Relaxed crystal structures

Cs2ZnTe2 (Ibam), relaxed in r2SCAN+rVV10:
{"group": "Ibam", "cell": {"a": 7.78, "b": 15.14, "c": 7.114}, "sites": [["Cs", "8j", 0.1755, 0.3558, 0], ["Zn", "4a", 0, 0, 0.25], ["Te", "8j", 0.1779, 0.0983, 0]]}

Cs2ZnTe2 (P-4m2), relaxed in r2SCAN+rVV10:
{"group": "P-4m2", "cell": {"a": 4.825, "c": 8.188}, "sites": [["Cs", "2g", 0, 0.5, 0.6608], ["Zn", "1a", 0, 0, 0], ["Te", "2g", 0, 0.5, 0.1692]]}

Cs2ZnTe2 (P42/mcm), relaxed in r2SCAN+rVV10:
{"group": "P4_2/mcm", "cell": {"a": 7.622, "c": 7.152}, "sites": [["Cs", "4j", 0.2997, 0.2997, 0.5], ["Zn", "2b", 0, 0, 0.25], ["Te", "4i", 0.1887, 0.1887, 0]]}

Rb2ZnTe2 (P42/mcm), relaxed in r2SCAN+rVV10:
{"group": "P4_2/mcm", "cell": {"a": 7.316, "c": 7.049}, "sites": [["Rb", "4j", 0.2944, 0.2944, 0.5], ["Zn", "2b", 0, 0, 0.25], ["Te", "4i", 0.1985, 0.1985, 0]]}

Tl2ZnTe2 (P42/mcm), relaxed in r2SCAN+rVV10:
{"group": "P4_2/mcm", "cell": {"a": 6.962, "c": 6.792}, "sites": [["Tl", "4j", 0.2938, 0.2938, 0.5], ["Zn", "2b", 0, 0, 0.25], ["Te", "4i", 0.2105, 0.2105, 0]]}

K2ZnTe2 (P42/mcm), relaxed in r2SCAN+rVV10:
{"group": "P4_2/mcm", "cell": {"a": 7.057, "c": 6.928}, "sites": [["K", "4j", 0.291, 0.291, 0.5], ["Zn", "2b", 0, 0, 0.25], ["Te", "4i", 0.2071, 0.2071, 0]]}

Cs2ZnTe2 (P42/mcm), relaxed in PBEsol:
{"group": "P4_2/mcm", "cell": {"a": 7.606, "c": 7.123}, "sites": [["Cs", "4j", 0.2952, 0.2952, 0.5], ["Zn", "2b", 0, 0, 0.25], ["Te", "4i", 0.1882, 0.1882, 0]]}

Cs2ZnTe2 (Pccm), relaxed in r2SCAN+rVV10:
{"group": "Pccm", "cell": {"a": 7.732, "b": 22.761, "c": 7.13}, "sites": [["Cs", "4q", 0.6762, 0.0965, 0], ["Cs", "4q", 0.174, 0.2367, 0], ["Cs", "4q", 0.7982, 0.4326, 0], ["Zn", "2e", 0, 0, 0.25], ["Zn", "4l", 0.5, 0.3327, 0.25], ["Te", "4q", 0.1788, 0.0652, 0], ["Te", "4q", 0.6782, 0.2682, 0], ["Te", "4q", 0.3134, 0.397, 0]]}

Cs2ZnTe2 (C2/m), relaxed in r2SCAN+rVV10:
{"group": "C2/m", "cell": {"a": 17.298, "b": 5.394, "c": 17.458, "beta": 146.88}, "sites": [["Cs", "4i", 0.394, 0.5, 0.3215], ["Cs", "4i", 0.0341, 0.5, 0.2487], ["Zn", "4i", 0.1177, 0, 0.1567], ["Te", "4i", 0.3027, 0, 0.4131], ["Te", "4i", 0.1528, 0, 1.0376]]}
